Relaxed structures: amorphous Sn65Ga35 oxide

A learned potential made each cell by melting and quenching, and DFT then relaxed it at 0 K.

A cell of the glass, with its volume free (Ga12O62Sn22), relaxed in r2SCAN+rVV10:
96
Lattice="10.5129 0 0 0 10.5129 0 0 0 10.5129" pbc="T T T"
O 7.334 5.004 0.009
Sn 0.982 0.515 0.131
O 4.393 9.415 0.113
O 10.173 5.329 0.247
O 9.303 0.924 0.276
O 4.619 3.319 0.4
Sn 6.268 8.456 0.422
O 2.864 1.322 0.487
O 1.537 9.07 0.63
O 8.005 7.491 0.961
O 6.801 10.327 1.033
O 1.934 4.15 1.192
O 7.266 2.34 1.352
O 2.99 7.004 1.486
O 5.559 5.471 1.701
Ga 4.25 10.079 1.845
Ga 9.396 1.791 1.931
Sn 3.395 2.811 1.893
Sn 7.285 4.311 1.949
O 0.595 1.027 2.081
O 9.324 3.64 2.219
Sn 0.361 4.87 2.186
O 4.788 1.256 2.344
O 5.408 8.635 2.424
O 0.054 6.846 2.491
Ga 8.773 7.341 2.57
Sn 1.68 8.091 2.636
Ga 4.191 6.185 2.795
O 2.804 9.771 2.937
Sn 6.633 1.266 3.088
O 8.037 5.726 3.181
O 3.922 4.248 3.316
O 8.565 1.324 3.54
O 2.536 2.115 3.556
O 6.514 3.278 3.583
O 8.108 8.539 3.746
O 0.371 9.162 3.837
Sn 1.437 0.43 3.884
O 2.735 6.895 3.907
O 1.075 4.586 4.094
O 5.333 6.652 4.302
Sn 6.057 8.553 4.399
O 6.196 0.055 4.665
Ga 2.631 3.592 4.68
Ga 5.328 3.924 4.864
O 0.348 1.596 5.013
Ga 8.148 5.381 4.989
Ga 9.077 1.931 5.426
O 9.529 6.549 5.436
Sn 9.39 8.665 5.373
O 4.2 8.823 5.428
O 9.198 3.932 5.494
O 3.781 4.894 5.723
Sn 3.663 6.887 5.73
O 2.278 0.168 5.793
O 8.768 0.014 5.855
O 4.45 2.601 5.861
O 6.636 4.846 5.865
Sn 0.386 4.955 6.034
O 7.256 8.284 6.151
O 7.308 2.171 6.334
O 1.826 3.384 6.42
O 1.777 6.457 6.452
O 0.289 8.836 6.677
Sn 7.053 0.197 6.841
Sn 1.218 1.406 7.006
Sn 3.677 9.97 7.056
O 9.94 2.237 7.215
Ga 3.805 3.74 7.238
O 4.771 6.875 7.377
Sn 7.289 3.827 7.578
Ga 6.501 7.308 7.59
O 5.527 9.788 7.63
O 3.045 1.181 8.007
O 0.068 5.212 8.012
O 7.792 5.789 7.972
Sn 0.893 7.483 7.973
O 5.425 4.213 8.298
O 2.638 8.698 8.288
O 8.044 0.311 8.591
O 0.522 0.294 8.696
Ga 9.548 1.633 8.909
O 2.979 3.733 8.91
O 5.502 1.518 9.091
O 8.075 2.882 9.155
O 9.958 7.822 9.231
O 7.16 7.959 9.194
O 2.019 6.386 9.385
Ga 3.832 2.046 9.527
Sn 1.164 4.479 9.61
Sn 8.672 6.457 9.741
O 0.526 2.592 9.813
Sn 7.112 1.229 10.138
O 4.903 6.967 10.105
Sn 5.304 5.039 10.166
Sn 3.063 7.92 10.166

A cell of the glass, with its volume free (Ga12O62Sn22), relaxed in r2SCAN+rVV10:
96
Lattice="10.4005 0 0 0 10.4005 0 0 0 10.4005" pbc="T T T"
O 6.105 1.478 0.014
O 10.104 7.657 0.105
Sn 4.785 10.155 0.077
Sn 6.12 3.524 0.172
O 2.23 4.444 0.189
Sn 8.823 6.05 0.23
Ga 5.921 6.955 0.287
Sn 2.015 0.946 0.558
Sn 1.623 7.924 0.745
O 5.747 8.666 1.048
O 5.225 5.307 1.077
Sn 0.453 3.61 1.163
O 1.327 9.777 1.522
O 7.564 6.953 1.596
Sn 3.272 5.094 1.743
O 3.883 0.307 1.773
O 9.515 5.098 1.813
O 9.615 2.279 1.931
O 2.104 2.446 1.865
O 6.981 3.431 1.929
O 3.017 7.096 2.005
Sn 7.616 8.97 1.952
O 6.651 0.411 2.488
O 0.437 7.717 2.628
O 1.457 4.802 2.651
O 9.077 10.138 2.672
Sn 8.038 1.857 2.957
O 4.118 3.821 3.007
Ga 5.915 4.181 3.316
Sn 0.47 9.731 3.42
Sn 4.956 0.112 3.529
Sn 10.362 5.893 3.488
Ga 2.677 2.459 3.653
O 4.678 8.546 3.818
Ga 2.979 7.626 3.912
O 1.037 1.266 3.95
O 7.297 8.551 3.977
O 6.535 2.665 4.192
O 6.76 5.544 4.236
O 9.531 4.058 4.445
O 2.218 9.294 4.413
O 3.896 1.403 4.486
O 3.992 6.187 4.656
O 8.783 1.326 4.821
O 1.505 6.612 4.755
O 1.943 3.541 5.042
O 9.194 6.57 5
Sn 5.8 7.281 4.987
O 10.039 9.114 5.242
Sn 0.137 2.474 5.322
O 6.15 0.293 5.394
Ga 8.164 4.922 5.493
Sn 8.153 9.871 5.469
Ga 2.522 5.212 5.686
Ga 6.132 2.39 5.97
Ga 2.107 10.032 6.169
Sn 0.202 7.354 6.323
O 6.969 8.498 6.443
O 4.616 3.495 6.467
O 0.87 0.945 6.575
O 7.428 3.545 6.611
O 4.411 8.316 6.596
O 6.144 6.059 6.677
O 0.893 5.548 6.915
O 3.544 0.417 7.037
Ga 5.243 9.964 6.954
O 1.768 8.428 7.111
O 10.005 3.082 7.192
O 8.697 5.55 7.298
O 3.284 5.686 7.396
O 8.592 0.191 7.465
O 5.848 1.47 7.633
Ga 5 5.017 7.693
Sn 7.53 7.093 7.705
O 9.378 8.018 7.792
Sn 3.84 2.235 7.936
O 2.094 3.122 7.988
Ga 8.535 3.865 8.166
Sn 3.377 7.673 8.244
Sn 10.38 1.463 8.332
Sn 1.553 4.903 8.699
O 5.808 9.615 8.776
Sn 7.303 0.689 8.96
O 4.831 3.734 9.074
O 4.99 6.675 9.06
O 8.571 2.228 9.177
Ga 9.6 9.032 9.347
O 0.627 10.195 9.266
O 1.959 6.782 9.445
O 7.529 7.279 9.611
O 3.513 1.186 9.677
O 7.482 4.665 9.669
O 10.113 4.706 9.652
O 3.205 8.885 9.972
O 0.742 2.21 10.084
O 8.226 9.836 10.33

A cell of the glass, with its volume free (Ga12O62Sn22), relaxed in r2SCAN+rVV10:
96
Lattice="10.6027 0 0 0 10.6027 0 0 0 10.6027" pbc="T T T"
O 7.227 3.863 0.018
O 9.241 10.198 0.025
O 6.748 6.228 0.176
Sn 5.229 7.538 0.46
O 8.984 7.609 0.688
O 3.339 1.551 0.777
Ga 5.523 4.387 0.778
Ga 2.376 5.689 0.775
O 0.216 2.04 0.93
O 4.226 5.845 0.924
O 3.482 8.547 0.935
Ga 1.881 2.762 1.237
Ga 9.656 9.146 1.456
O 5.502 0.233 1.608
O 7.957 1.654 1.699
O 9.359 4.667 1.85
Sn 7.978 6.312 1.936
O 1.371 6.857 1.97
O 1.826 4.417 2.126
O 4.795 3.25 2.165
O 6.312 7.816 2.155
O 6.513 5.072 2.45
Sn 2.157 8.629 2.482
Ga 6.545 9.595 2.505
Sn 4.102 1.329 2.697
Sn 9.193 2.71 2.753
O 0.319 9.316 2.754
O 8.358 9.578 2.805
Sn 0.333 5.386 3.042
O 2.277 1.986 3.128
O 3.365 10.055 3.201
O 9.337 6.68 3.481
O 10.223 1.209 3.706
Sn 5.575 4.031 3.866
O 10.344 3.721 4.07
O 7.638 3.067 4.162
O 5.83 9.793 4.215
Sn 9.586 10.01 4.332
O 5.169 1.923 4.355
O 2.595 7.955 4.383
Ga 1.409 1.193 4.548
O 4.325 5.571 4.618
O 1.251 5.388 4.925
O 6.95 6.727 5.082
Sn 4.011 9.292 5.069
Ga 8.727 6.761 5.268
O 0.703 10.181 5.368
O 3.117 0.406 5.536
Sn 6.339 0.71 5.457
O 8.263 0.265 5.596
O 9.506 8.383 5.637
Sn 2.748 6.373 5.729
O 6.008 4.167 5.82
O 1.62 2.313 6.046
Sn 0.341 3.844 6.033
Sn 7.907 3.591 6.114
O 9.241 5.208 6.218
O 4.304 7.722 6.317
Sn 5.587 6.088 6.367
O 9.491 2.545 6.628
O 5.239 10.111 6.678
O 6.895 1.841 7.016
O 1.246 7.183 6.974
Sn 0.295 9.006 7.01
O 3.746 5.361 7.261
Sn 2.673 0.943 7.401
Ga 8.643 0.894 7.536
O 4.056 2.42 7.643
O 1.205 4.57 7.732
O 2.152 9.549 7.749
O 10.3 0.074 7.936
O 7.113 4.062 7.948
O 6.662 6.857 7.971
O 7.688 9.797 8.092
Sn 5.784 9.022 8.289
Ga 5.788 2.763 8.401
O 9.868 7.982 8.537
Sn 3.016 3.934 8.589
Sn 0.386 6.255 8.607
O 1.737 1.822 8.905
O 9.004 1.825 9.221
Sn 7.623 5.399 9.238
O 4.382 7.755 9.159
O 4.147 10.325 9.155
O 9.539 5.251 9.398
O 4.828 3.966 9.574
Sn 2.667 8.821 9.613
Ga 8.474 8.868 9.569
O 6.217 1.484 9.701
O 1.829 6.877 9.845
Sn 0.152 0.868 9.867
O 6.572 8.888 10.182
O 2.107 4.137 10.329
Ga 4.776 0.734 10.541
Ga 7.791 2.101 10.565
O 1.264 9.85 10.569
